Relaxed point defects in Sr3Sc2O5Te (P4/mmm)

Each is one defect in a periodic cell, named by the atoms that it adds and removes. Nearby atoms may have rearranged, and its site needn't be the most stable one. Unless it was free, the lattice is the bulk crystal's, which may come from another functional.

Sr in place of one O atom (O39Sc16Sr25Te8, charge -3, atomic moments summing to 0.8 μB), relaxed in r2SCAN:
88
Lattice="-8.2586 -8.2586 0 8.2586 -8.2586 0 0 -8.2586 11.1786" pbc="T T T"
O -6.184 -10.234 0.005
O -2.01 -9.893 0.005
Sr 0.087 -8.102 0.006
O 2.142 -6.179 0.001
O -2.059 -2.492 0.001
Sr -0.304 -0.692 0.017
Sr -4.341 -8.3 0.085
Sc 2.053 -14.423 1.935
Sc -2.057 -14.454 1.99
O -2.074 -12.29 2.043
Sc 6.156 -10.47 1.985
Sc 2.104 -10.375 1.99
Sc -6.175 -10.292 2
Sc -2.084 -10.183 1.984
O 6.185 -8.357 2.049
Sc -2.047 -6.188 1.964
Sc 2.123 -6.194 2.018
O -4.106 -6.192 2.066
O 0.022 -10.272 2.174
O -4.11 -10.247 2.224
O 2.123 -8.278 2.162
O 0.059 -6.198 2.196
O 2.12 -4.117 2.181
O 0.007 -2.122 2.18
O 4.146 -10.391 2.288
O 4.131 -6.195 2.314
O -6.126 -8.279 2.417
O -2.025 -8.181 2.437
O -0.017 -14.452 2.488
O 2.13 -12.368 2.488
O -2.019 -4.206 2.453
Sr 0.012 -16.544 3.662
Sr -4.075 -12.354 3.652
Sr 0.003 -12.359 3.671
Sr 4.182 -8.292 3.662
Sr 0.062 -8.243 3.718
Sr 0.057 -4.147 3.725
Sr 4.137 -12.447 3.781
Sr -4.135 -8.191 3.764
Te 2.117 -6.204 5.439
Te -2.036 -14.455 5.509
Te -2.036 -18.578 5.601
Te -6.17 -10.31 5.576
Te -2.045 -10.319 5.577
Te 2.086 -10.323 5.591
Te 2.115 -14.452 5.738
Te 6.212 -14.455 5.675
Sr -4.113 -16.463 7.406
Sr -4.137 -12.455 7.407
Sr 0.017 -20.62 7.51
Sr 0.07 -16.504 7.454
Sr 4.181 -16.546 7.516
Sr 0.056 -12.398 7.456
Sr 4.181 -12.343 7.527
Sr -0.01 -8.29 7.504
O -0.019 -22.711 8.682
O 2.126 -20.633 8.749
O -6.135 -16.543 8.657
O -2.006 -16.442 8.728
O -2.03 -12.467 8.731
O 4.144 -18.654 8.893
O 4.127 -14.443 8.864
O -4.111 -18.509 8.957
O 0.023 -18.529 8.998
O 2.125 -16.528 9.017
O 0.061 -14.448 8.979
O 2.115 -12.362 8.999
O 0.003 -10.377 9.004
O -2.071 -20.539 9.142
O 6.168 -16.62 9.143
O -4.106 -14.458 9.094
Sc 2.102 -18.624 9.184
Sc -2.087 -18.436 9.203
Sc -6.199 -14.494 9.238
Sc -2.047 -14.457 9.207
Sc 2.121 -14.444 9.163
Sc 6.199 -14.45 9.174
Sc -2.101 -10.468 9.198
Sc 2.087 -10.265 9.186
Sr 3.931 -20.666 11.137
Sr 0.038 -22.73 11.17
Sr -0.269 -19.974 11.164
O 2.122 -18.699 11.176
Sr 4.168 -16.369 11.173
O -1.79 -14.443 11.176
O 5.752 -14.448 11.175
Sr 0.103 -12.535 11.171
Sr 4.181 -12.51 11.168

Sr in place of one Te atom (O40Sc16Sr25Te7, charge +2), relaxed in r2SCAN:
88
Lattice="-8.2586 -8.2586 0 8.2586 -8.2586 0 0 -8.2586 11.1786" pbc="T T T"
Sr -4.147 -12.402 0.077
Sr 0.023 -8.233 0.075
Sr 4.114 -8.243 0.076
O 2.07 -6.197 0.053
Sr 0.024 -4.154 0.075
Sc 2.06 -14.45 1.927
Sc -6.194 -10.302 1.949
Sc -2.064 -10.318 1.92
Sc 6.194 -10.323 1.921
Sc -2.043 -14.45 1.951
Sc 2.065 -10.342 1.951
Sc -2.084 -6.192 1.951
Sc 2.069 -6.195 2.011
O -2.093 -12.381 2.176
O 2.064 -12.388 2.248
O -4.125 -10.351 2.174
O -0.003 -10.289 2.176
O 4.134 -10.292 2.177
O -6.195 -8.255 2.243
O -2.036 -8.259 2.181
O 2.068 -8.271 2.24
O 6.166 -8.261 2.176
O -4.133 -6.191 2.234
O -0.01 -6.193 2.234
O 4.144 -6.193 2.241
O -2.034 -4.125 2.181
O 2.067 -4.117 2.236
O -0.003 -2.095 2.174
O 0.002 -14.45 2.26
Sr -0.075 -16.596 3.576
Sr -0.077 -12.306 3.578
Sr 4.204 -12.311 3.575
Sr -4.057 -8.332 3.572
Sr -4.113 -12.369 3.684
Sr -0.014 -8.272 3.684
Sr 4.147 -8.274 3.686
Sr -0.013 -4.113 3.683
Sr 2.061 -14.455 5.514
Te 2.064 -18.271 5.591
Te -1.739 -14.453 5.594
Te 5.869 -14.452 5.587
Te 2.064 -10.633 5.591
Te -2.065 -10.321 5.59
Te 6.194 -10.325 5.589
Te 2.064 -6.195 5.556
Sr -0.014 -20.633 7.454
Sr -4.117 -16.531 7.457
Sr -4.116 -12.378 7.457
Sr -0.014 -8.276 7.456
Sr -0.041 -16.562 7.614
Sr 4.172 -16.566 7.613
Sr -0.04 -12.347 7.615
Sr 4.171 -12.343 7.614
O -0.003 -22.713 8.878
O 2.062 -20.648 8.883
O -6.196 -16.517 8.884
O -4.131 -14.455 8.892
O -2.033 -20.646 8.978
O -0.002 -18.617 8.981
O 4.13 -18.619 8.978
O -4.128 -18.548 8.979
O -2.097 -16.519 8.975
O 2.065 -16.535 9.035
O 6.225 -16.521 8.979
O -0.012 -14.456 9.044
O 4.144 -14.456 9.027
O -2.096 -12.389 8.975
O 2.065 -12.374 9.037
O -0.002 -10.292 8.982
Sc -2.065 -18.582 9.211
Sc 2.065 -18.592 9.218
Sc -6.198 -14.452 9.154
Sc -2.071 -14.455 9.217
Sc 2.068 -14.456 9.241
Sc 6.2 -14.455 9.216
Sc -2.065 -10.328 9.212
Sc 2.065 -10.316 9.217
Sr -0.013 -20.632 11.063
Sr -4.124 -16.521 11.066
O -6.204 -14.451 11.123
Sr -4.123 -12.384 11.068
Sr -0.012 -8.272 11.06
O -1.995 -22.711 11.174
O -2.065 -18.581 11.157
O 2.067 -18.65 11.175
O -6.193 -18.517 11.173
O -2.127 -14.453 11.174
O -2.067 -10.325 11.158

Sr in place of one Te atom (O40Sc16Sr25Te7, charge +4), loosely relaxed in r2SCAN:
88
Lattice="-8.2586 -8.2586 0 8.2586 -8.2586 0 0 -8.2586 11.1786" pbc="T T T"
O -1.899 -10.482 0.022
O -2.352 -6.074 0.012
O -1.831 -2.206 0.04
O 2.408 -6.395 0.06
Sr -4.092 -12.325 0.186
Sr -0.115 -8.273 0.162
Sr 4.199 -8.298 0.201
Sr -0.054 -4.108 0.226
Sc 2.079 -14.461 1.809
Sc -2.093 -14.442 1.906
Sc -6.217 -10.314 1.949
Sc 2.052 -10.262 1.884
O 2.066 -12.363 2.009
Sc -2.045 -10.348 1.964
Sc 6.215 -10.341 1.978
Sc -2.14 -6.179 1.968
Sc 2.104 -6.229 2.014
O 0.004 -14.435 2.059
O -4.131 -10.382 2.073
O 4.134 -10.265 2.081
O -2.046 -8.262 2.092
O 6.163 -8.259 2.107
O -0.017 -6.203 2.081
O -2.104 -12.398 2.233
O 0.009 -10.262 2.223
O 2.065 -4.145 2.191
O -6.203 -8.242 2.259
O -2.03 -4.136 2.266
O 0.004 -2.122 2.293
O 2.076 -8.257 2.424
O -4.194 -6.182 2.419
O 4.148 -6.205 2.427
Sr -0.07 -16.549 3.545
Sr -0.016 -12.344 3.533
Sr -4.053 -8.375 3.526
Sr 4.151 -12.276 3.558
Sr -4.128 -12.376 3.731
Sr -0.024 -8.25 3.716
Sr -0.004 -4.145 3.724
Sr 4.156 -8.28 3.759
Te 2.084 -18.238 5.547
Te 5.872 -14.474 5.533
Te -2.018 -10.38 5.514
Te -2.051 -18.577 5.569
Te -1.634 -14.454 5.57
Te -6.226 -14.432 5.632
Te 2.047 -10.715 5.572
Sr 2.46 -14.791 6.305
Sr -0.011 -20.623 7.484
Sr 4.409 -16.788 7.55
Sr -4.136 -16.542 7.464
Sr -4.133 -12.357 7.465
Sr 4.248 -12.2 7.545
Sr -0.019 -8.269 7.466
Sr -0.203 -16.603 7.564
Sr -0.083 -12.333 7.582
O 2.082 -16.375 8.395
O 4.035 -14.482 8.423
O -4.133 -14.444 8.778
O -2.04 -20.645 8.937
O -0.006 -18.58 8.936
O -6.212 -16.542 8.879
O 2.08 -12.462 8.861
O -2.117 -12.391 8.925
O -0.008 -10.295 8.891
O -0.05 -22.695 9.038
O 2.049 -20.574 9.046
O -4.137 -18.551 9.101
O 4.137 -18.604 9.105
O -2.145 -16.521 9.094
O 6.239 -16.531 9.096
Sc -6.195 -14.452 9.123
O 0.022 -14.486 9.087
Sc 2.048 -18.459 9.18
Sc -2.086 -14.434 9.25
Sc 6.1 -14.442 9.186
Sc 2.038 -10.37 9.21
Sc -2.063 -18.593 9.28
Sc 2.097 -14.478 9.347
Sc -2.023 -10.375 9.303
Sr -0.036 -20.622 11.041
Sr -4.157 -16.5 11.02
Sr -4.182 -12.424 11.037
Sr 0.026 -8.337 11.037
O 1.949 -18.143 11.117
O -5.936 -14.584 11.068
O 5.819 -14.339 11.132
O 1.865 -10.288 11.163

Sr in place of one Te atom (O40Sc16Sr25Te7, charge -2, atomic moments summing to 0.6 μB), relaxed in r2SCAN:
88
Lattice="-8.2586 -8.2586 0 8.2586 -8.2586 0 0 -8.2586 11.1786" pbc="T T T"
Sr 4.083 -12.373 0.015
O 1.882 -10.717 0.018
O -1.742 -10.342 0
Sr 0.052 -8.23 0.011
Sr 3.991 -8.134 0.009
O -2.482 -6.19 0.032
O 2.361 -5.968 0.036
Sr -0.024 -4.215 0.028
O -0.059 -14.444 1.684
O -6.193 -8.314 1.73
Sc -2.123 -14.451 1.872
Sc -6.223 -10.378 1.892
Sc 2.032 -10.384 1.95
Sc -2.027 -10.331 1.93
Sc 6.253 -10.294 1.911
Sc 2.046 -14.444 2.004
O -4.126 -10.385 2.03
O 4.151 -10.301 2.035
O 2.064 -8.27 2.026
Sc -2.136 -6.204 1.974
O -0.017 -6.196 2.03
Sc 2.091 -6.156 1.963
O -2.081 -12.402 2.195
O -2.051 -8.269 2.193
O 6.196 -8.241 2.202
O -2.024 -4.115 2.155
O 2.086 -12.388 2.349
O 0.01 -10.31 2.335
O 0.02 -2.068 2.334
O -4.145 -6.196 2.389
O 4.118 -6.214 2.4
O 2.057 -4.141 2.39
Sr 0.009 -16.493 3.632
Sr 4.222 -12.274 3.636
Sr -4.141 -8.367 3.604
Sr -4.117 -12.381 3.717
Sr -0.045 -12.411 3.655
Sr 4.134 -8.288 3.673
Sr -0.002 -8.249 3.67
Sr -0.013 -4.128 3.719
Te -2.044 -18.526 5.591
Te 2.062 -18.465 5.581
Te -1.94 -14.475 5.601
Te 6.121 -14.467 5.577
Sr 2.43 -14.367 5.575
Te 2.063 -10.394 5.577
Te -2.065 -10.333 5.579
Te 2.051 -6.241 5.588
Sr -0.012 -20.644 7.444
Sr 4.12 -16.626 7.547
Sr -4.125 -16.548 7.495
Sr -4.111 -12.379 7.452
Sr -0.038 -12.411 7.508
Sr 4.217 -12.273 7.521
Sr -0.005 -8.244 7.489
Sr 0.02 -16.494 7.555
O 4.111 -14.454 8.749
O 2.059 -20.659 8.773
O 0.022 -18.591 8.848
O -4.137 -14.471 8.781
O 2.085 -12.384 8.823
O 0.008 -10.307 8.81
O -2.029 -20.636 8.995
O -2.065 -16.507 8.972
O 6.205 -16.523 8.959
O -2.072 -12.399 8.987
O -0.02 -22.71 9.146
O -4.114 -18.562 9.133
O 4.139 -18.643 9.125
O -6.196 -16.527 9.127
Sc 6.116 -14.462 9.193
Sc -6.17 -14.415 9.199
Sc 2.06 -14.44 9.158
Sc 2.029 -10.38 9.215
Sc -2.023 -10.324 9.233
Sc -2.01 -18.559 9.25
Sc 2.044 -18.639 9.271
Sc -2.116 -14.454 9.28
O 2.072 -16.573 9.427
O -0.051 -14.453 9.449
Sr -0.018 -20.722 11.124
O 5.733 -14.439 11.128
O -5.888 -14.23 11.126
Sr 4.076 -12.357 11.148
O 1.856 -10.71 11.144
Sr -8.194 -16.49 11.155
Sr -4.259 -16.374 11.157
O -1.728 -10.311 11.163

Sr in place of one Te atom (O40Sc16Sr25Te7, charge -4), loosely relaxed in r2SCAN:
88
Lattice="-8.2586 -8.2586 0 8.2586 -8.2586 0 0 -8.2586 11.1786" pbc="T T T"
O -1.607 -14.522 0.029
O -2.409 -10.253 0.005
O -6.003 -9.855 0.023
Sr 0.135 -4.322 0.045
Sr 4.089 -4.168 0.03
Sr 4.145 -8.18 0.051
O 1.758 -6.446 0.077
O -4.082 -6.168 1.622
O 2.029 -12.334 1.663
Sc -2.113 -10.308 1.931
Sc 2.074 -10.277 1.893
Sc 6.138 -10.346 1.894
Sc -2.035 -6.202 1.894
Sc -1.993 -14.459 1.967
Sc 2.072 -14.47 1.977
Sc -6.161 -10.257 1.95
O -0.02 -10.245 2.015
Sc 2.038 -6.242 1.998
O 4.147 -6.198 2.023
O 2.057 -4.12 2.031
O -0.02 -2.076 1.983
O -2.08 -12.385 2.14
O -2.047 -4.138 2.133
O 6.138 -8.278 2.168
O -2.075 -8.247 2.221
O -4.142 -10.351 2.341
O 4.105 -10.328 2.285
O 0.016 -14.457 2.377
O -6.204 -8.252 2.381
O 2.065 -8.257 2.415
O 0.004 -6.174 2.388
Sr -0.091 -16.631 3.638
Sr 4.135 -12.405 3.628
Sr 0.02 -12.296 3.579
Sr -4.123 -12.395 3.683
Sr -0.035 -8.272 3.722
Sr 4.139 -8.294 3.727
Sr -4.107 -8.243 3.703
Sr -0.019 -4.096 3.673
Te 2.019 -18.516 5.594
Te -1.934 -14.45 5.569
Sr 1.724 -14.464 5.577
Te -6.157 -14.414 5.569
Te 6.078 -14.406 5.588
Te 2.041 -10.528 5.571
Te 6.192 -10.378 5.58
Te -2.057 -10.347 5.584
Sr -4.109 -16.543 7.436
Sr -0.013 -8.285 7.436
Sr -0.007 -20.614 7.481
Sr -0.061 -16.608 7.531
Sr 4.168 -16.491 7.497
Sr -4.116 -12.406 7.483
Sr 4.152 -12.409 7.538
Sr 0.035 -12.309 7.577
O -6.188 -16.518 8.737
O 0.012 -22.692 8.754
O 4.122 -18.61 8.821
O 2.064 -16.511 8.838
O 0.023 -14.447 8.831
O -4.144 -18.579 8.863
O -2.098 -16.532 8.975
O 6.223 -16.518 8.962
O -2.076 -12.391 8.994
O -2.039 -20.658 9.056
O 2.062 -20.644 9.141
O -4.112 -14.468 9.127
O -0.013 -18.599 9.156
Sc 2.104 -18.525 9.205
Sc -6.218 -14.508 9.175
Sc -1.992 -14.454 9.199
Sc 2.096 -14.46 9.198
Sc -2.097 -10.325 9.223
O -0.002 -10.276 9.152
Sc -2.11 -18.597 9.26
Sc 6.253 -14.469 9.275
Sc 2.098 -10.28 9.284
O 4.196 -14.463 9.52
O 2.08 -12.333 9.55
Sr 0.124 -20.814 11.118
O 5.833 -18.535 11.149
O 2.266 -18.182 11.143
Sr -4.106 -16.408 11.114
O -6.503 -14.715 11.095
O -1.629 -14.535 11.14
Sr 4.044 -20.643 11.151
Sr 0.054 -16.543 11.151
Sr 0.043 -8.313 11.176

Sr in place of one Te atom (O40Sc16Sr25Te7, charge +3, atomic moments summing to 0.3 μB), loosely relaxed in r2SCAN:
88
Lattice="-8.2586 -8.2586 0 8.2586 -8.2586 0 0 -8.2586 11.1786" pbc="T T T"
O -1.857 -10.484 0.046
O 2.382 -6.302 0.043
Sr -0.155 -8.304 0.147
O -1.776 -2.117 0.054
Sr -4.106 -12.324 0.184
Sr 4.182 -8.294 0.188
Sr -0.089 -4.104 0.194
Sc 2.058 -14.453 1.858
Sc -2.115 -14.447 1.911
O -0.026 -14.434 1.942
O 2.059 -12.342 1.932
Sc -6.223 -10.364 1.934
Sc 2.048 -10.248 1.889
Sc -2.045 -10.358 1.99
Sc 6.217 -10.329 1.994
O -6.213 -8.283 2.032
Sc -2.087 -6.184 1.958
Sc 2.102 -6.223 2.009
O -4.136 -10.39 2.077
O 4.133 -10.268 2.081
O -2.04 -8.27 2.105
O 0.005 -6.206 2.134
O 6.168 -8.253 2.154
O -4.144 -6.184 2.183
O -2.026 -4.132 2.239
O -2.091 -12.407 2.26
O 0.014 -10.278 2.265
O 2.068 -4.161 2.284
O 0.007 -2.111 2.326
O 2.082 -8.246 2.425
O 4.135 -6.202 2.434
Sr -0.018 -16.498 3.544
Sr 4.109 -12.328 3.521
Sr -4.111 -8.321 3.481
Sr 0.026 -12.398 3.56
Sr -0.017 -8.257 3.732
Sr -0.005 -4.146 3.744
Sr -4.124 -12.381 3.759
Sr 4.154 -8.278 3.772
Te 2.087 -18.254 5.526
Te 5.86 -14.471 5.494
Te -2.032 -10.357 5.509
Te 6.211 -10.328 5.548
Te -1.749 -14.456 5.598
Te 2.071 -10.623 5.583
Te -6.227 -14.432 5.694
Sr 2.355 -14.676 6.209
Sr -0.008 -20.617 7.508
Sr 4.363 -16.742 7.543
Sr -4.134 -16.556 7.512
Sr -4.133 -12.347 7.509
Sr -0.108 -12.317 7.532
Sr 4.267 -12.209 7.524
Sr -0.019 -8.27 7.496
Sr -0.186 -16.618 7.552
O 2.081 -16.41 8.468
O 4.067 -14.471 8.481
O 2.078 -12.477 8.718
O -2.04 -20.646 8.937
O -0.004 -18.579 8.931
O -4.124 -14.45 8.861
O -0.007 -10.309 8.869
O -0.05 -22.693 9.05
O -6.21 -16.559 8.984
O 0.038 -14.478 8.965
O -2.101 -12.378 8.954
O 2.059 -20.573 9.051
O -4.136 -18.58 9.12
O 4.141 -18.584 9.119
O -2.125 -16.531 9.095
O 6.237 -16.523 9.064
Sc -6.212 -14.445 9.139
Sc 2.049 -18.454 9.206
Sc -2.048 -14.436 9.212
Sc 6.094 -14.444 9.205
Sc 2.036 -10.412 9.205
Sc -2.055 -18.605 9.309
Sc 2.108 -14.476 9.304
Sc -2.025 -10.349 9.318
Sr -0.011 -20.687 11.118
O 1.94 -18.098 11.132
Sr -4.174 -16.403 11.062
O -5.984 -14.495 11.079
O 5.782 -14.351 11.143
Sr -4.193 -12.518 11.092
Sr 0.075 -8.349 11.106
O -2.18 -14.368 11.166
O 1.827 -10.534 11.152

Sr in place of one Te atom (O40Sc16Sr25Te7, charge +1, atomic moments summing to 0.3 μB), relaxed in r2SCAN:
88
Lattice="-8.2586 -8.2586 0 8.2586 -8.2586 0 0 -8.2586 11.1786" pbc="T T T"
O 2.068 -6.196 0.045
Sr -4.146 -12.4 0.07
Sr 0.026 -8.228 0.065
Sr 4.113 -8.245 0.069
Sr 0.027 -4.16 0.066
Sc 2.059 -14.45 1.927
Sc -2.064 -10.318 1.922
Sc 6.194 -10.324 1.922
Sc -2.034 -14.451 1.959
Sc 2.065 -10.352 1.959
Sc -6.194 -10.295 1.957
Sc -2.092 -6.192 1.96
Sc 2.07 -6.196 2.003
O -2.092 -12.381 2.176
O -4.125 -10.35 2.175
O -0.003 -10.291 2.174
O 4.134 -10.294 2.177
O -2.037 -8.26 2.181
O 2.068 -8.272 2.215
O 6.167 -8.262 2.176
O -0.01 -6.193 2.205
O 4.145 -6.193 2.215
O -2.036 -4.125 2.181
O 2.068 -4.117 2.212
O -0.003 -2.094 2.174
O 0.008 -14.45 2.296
O 2.065 -12.396 2.279
O -6.195 -8.249 2.274
O -4.141 -6.192 2.264
Sr -0.077 -16.598 3.624
Sr -0.079 -12.305 3.626
Sr 4.206 -12.31 3.624
Sr -4.056 -8.334 3.622
Sr -4.118 -12.374 3.691
Sr -0.01 -8.268 3.69
Sr 4.141 -8.27 3.693
Sr -0.008 -4.118 3.689
Sr 2.063 -14.453 5.474
Te 2.066 -6.195 5.548
Te -2.065 -18.58 5.594
Te 2.065 -18.4 5.587
Te -1.875 -14.453 5.592
Te 6.004 -14.454 5.585
Te 2.065 -10.508 5.591
Te -2.066 -10.323 5.594
Sr -0.008 -20.639 7.441
Sr -4.124 -16.524 7.445
Sr -4.123 -12.384 7.444
Sr -0.008 -8.268 7.442
Sr -0.034 -16.555 7.576
Sr 4.167 -16.558 7.572
Sr -0.034 -12.353 7.578
Sr 4.165 -12.35 7.575
O 0.001 -22.713 8.891
O 2.062 -20.651 8.896
O -6.197 -16.512 8.898
O -4.135 -14.454 8.911
O -2.033 -20.646 8.976
O -0.002 -18.618 8.979
O 4.13 -18.619 8.974
O -4.129 -18.548 8.976
O -2.098 -16.518 8.973
O 2.065 -16.535 9.032
O 6.226 -16.52 8.978
O -0.013 -14.455 9.043
O 4.145 -14.455 9.024
O -2.097 -12.389 8.973
O 2.065 -12.373 9.034
O -0.002 -10.29 8.98
Sc -2.065 -18.581 9.203
Sc 2.065 -18.591 9.213
Sc -6.199 -14.451 9.162
Sc -2.071 -14.454 9.212
Sc 2.069 -14.455 9.233
Sc 6.201 -14.454 9.212
Sc -2.065 -10.327 9.203
Sc 2.065 -10.316 9.211
Sr -0.02 -20.623 11.066
Sr -4.119 -16.525 11.07
O -6.208 -14.451 11.132
Sr -4.116 -12.378 11.072
Sr -0.019 -8.279 11.064
O -1.976 -22.711 11.176
O 2.069 -18.666 11.176
O -2.068 -18.583 11.154
O -6.191 -18.501 11.175
O -2.141 -14.453 11.177
O -2.07 -10.322 11.155

Sr in place of one Te atom (O40Sc16Sr25Te7, charge -1, atomic moments summing to 0.3 μB), loosely relaxed in r2SCAN:
88
Lattice="-8.2586 -8.2586 0 8.2586 -8.2586 0 0 -8.2586 11.1786" pbc="T T T"
O 1.884 -10.735 0.029
Sr 4.007 -8.134 0.003
O -2.491 -6.226 0.034
O 2.347 -5.981 0.041
Sr 0.001 -4.207 0.009
O -0.035 -14.443 1.778
O -6.185 -8.294 1.848
Sc -2.121 -14.461 1.909
Sc 2.072 -14.431 1.949
Sc -6.221 -10.381 1.912
Sc -2.026 -10.33 1.908
Sc 6.237 -10.312 1.902
O -4.123 -10.383 2.024
Sc 2.034 -10.396 1.959
O 4.142 -10.317 2.039
O 2.061 -8.286 2.044
Sc -2.143 -6.215 1.973
O -0.027 -6.208 2.038
Sc 2.086 -6.168 1.961
O -2.039 -4.131 2.146
O -2.084 -12.398 2.164
O -2.053 -8.276 2.213
O 6.188 -8.261 2.196
O 0.004 -10.327 2.332
O 0.007 -2.076 2.309
O 2.077 -12.411 2.423
O 4.117 -6.22 2.392
O 2.054 -4.144 2.372
O -4.159 -6.208 2.477
Sr -0.016 -16.521 3.594
Sr -4.099 -8.395 3.592
Sr -4.115 -12.384 3.709
Sr -0.071 -12.39 3.653
Sr 4.237 -12.264 3.653
Sr 0.001 -8.26 3.676
Sr 4.128 -8.298 3.678
Sr -0.021 -4.137 3.708
Sr 2.367 -14.359 5.491
Te -2.04 -18.549 5.595
Te 2.059 -18.43 5.555
Te -1.922 -14.474 5.565
Te 6.1 -14.453 5.592
Te 2.069 -10.384 5.586
Te -2.077 -10.325 5.589
Te 2.044 -6.216 5.582
Sr -0.007 -20.642 7.446
Sr -4.111 -12.373 7.444
Sr -4.122 -16.548 7.473
Sr 0.016 -16.483 7.524
Sr -0.036 -12.414 7.508
Sr 4.201 -12.298 7.543
Sr 0.002 -8.245 7.482
Sr 4.108 -16.577 7.561
O 2.065 -20.655 8.778
O 0.028 -18.579 8.838
O -4.137 -14.471 8.766
O 4.137 -14.436 8.829
O 0.005 -10.306 8.818
O -2.063 -16.501 8.949
O 6.21 -16.515 8.945
O 2.075 -12.377 8.856
O -2.015 -20.634 9.006
O -2.088 -12.396 8.997
O -0.002 -22.71 9.143
O 4.13 -18.628 9.105
O -4.112 -18.55 9.121
O -6.192 -16.517 9.123
Sc -2.006 -18.552 9.224
Sc 6.141 -14.462 9.211
Sc -6.16 -14.411 9.201
Sc 2.067 -14.437 9.156
Sc 2.03 -10.368 9.207
Sc -2.034 -10.315 9.208
Sc 2.043 -18.632 9.281
Sc -2.122 -14.457 9.277
O 2.072 -16.569 9.427
O -0.051 -14.44 9.406
Sr -0.046 -20.716 11.121
Sr -4.244 -16.444 11.131
O -5.876 -14.229 11.142
Sr 4.122 -20.609 11.15
O -1.754 -18.556 11.159
Sr -8.216 -16.517 11.152
Sr 0.058 -16.473 11.171
O 5.816 -14.469 11.154
Sr 4.083 -12.387 11.152
O 1.856 -10.628 11.152
O -1.77 -10.302 11.15

Sr in place of one Te atom (O40Sc16Sr25Te7, charge -3, atomic moments summing to 0.3 μB), relaxed in r2SCAN:
88
Lattice="-8.2586 -8.2586 0 8.2586 -8.2586 0 0 -8.2586 11.1786" pbc="T T T"
O -1.637 -14.59 0.035
Sr 4.091 -12.392 0.014
O -5.979 -9.957 0.009
Sr -8.204 -8.327 0.03
Sr -4.15 -8.151 0.008
O 1.743 -6.451 0.049
Sr 0.094 -4.338 0.038
O 2.02 -12.337 1.653
O -4.098 -6.164 1.694
Sc -6.158 -10.291 1.938
Sc -2.119 -10.288 1.928
Sc 2.09 -10.29 1.9
Sc 6.159 -10.32 1.909
Sc -2.032 -6.22 1.912
Sc -1.991 -14.482 1.962
Sc 2.059 -14.446 2.002
Sc 2.037 -6.259 1.966
O 4.148 -6.228 2.034
O -2.035 -4.129 2.032
O -2.087 -12.384 2.097
O -0.016 -10.239 2.052
O 2.068 -4.148 2.051
O -0.002 -2.089 2.05
O 4.123 -10.343 2.309
O -6.197 -8.275 2.26
O -2.102 -8.25 2.269
O 6.191 -8.275 2.272
O 0.009 -14.443 2.422
O -4.139 -10.346 2.351
O 2.075 -8.269 2.416
O 0.007 -6.191 2.377
Sr 4.188 -12.447 3.608
Sr -0.036 -12.258 3.553
Sr 0.003 -16.613 3.683
Sr -4.124 -12.419 3.654
Sr -0.035 -8.268 3.722
Sr 4.153 -8.293 3.724
Sr -4.156 -8.227 3.716
Sr -0.024 -4.119 3.664
Te -1.985 -14.421 5.583
Te 6.098 -14.409 5.567
Sr 1.669 -14.168 5.574
Te 2.084 -10.548 5.583
Te -6.183 -10.402 5.586
Te 6.213 -10.36 5.583
Te -2.059 -10.311 5.582
Te 2.096 -6.229 5.579
Sr -4.107 -16.549 7.438
Sr -0.03 -8.269 7.437
Sr -0.019 -20.63 7.493
Sr 0.012 -16.599 7.485
Sr 4.116 -16.477 7.451
Sr -4.123 -12.417 7.508
Sr 4.197 -12.448 7.558
Sr -0.031 -12.26 7.622
O -6.187 -16.526 8.75
O 0.008 -22.702 8.769
O 4.121 -18.6 8.812
O 0.01 -14.438 8.782
O -4.131 -18.596 8.85
O -2.066 -16.527 8.885
O 2.069 -16.526 8.91
O 6.171 -16.507 8.902
O 2.067 -20.661 9.119
O -2.027 -20.642 9.146
O 0.002 -18.599 9.107
O -4.116 -14.484 9.128
O -2.093 -12.382 9.057
O -0.013 -10.241 9.115
Sc 2.106 -18.542 9.223
Sc -6.224 -14.515 9.202
Sc -1.999 -14.477 9.201
Sc 2.077 -14.439 9.168
Sc -2.118 -10.287 9.232
Sc -2.097 -18.572 9.25
Sc 6.238 -14.476 9.256
Sc 2.099 -10.291 9.265
O 4.168 -14.425 9.497
O 2.037 -12.335 9.517
O 1.747 -22.973 11.119
Sr 0.09 -20.832 11.119
Sr 0.051 -16.568 11.118
O -1.657 -14.586 11.134
O -2.349 -18.405 11.177
O 5.9 -18.418 11.162
O 2.279 -18.221 11.155
Sr 4.11 -16.413 11.165
Sr 4.102 -12.4 11.157
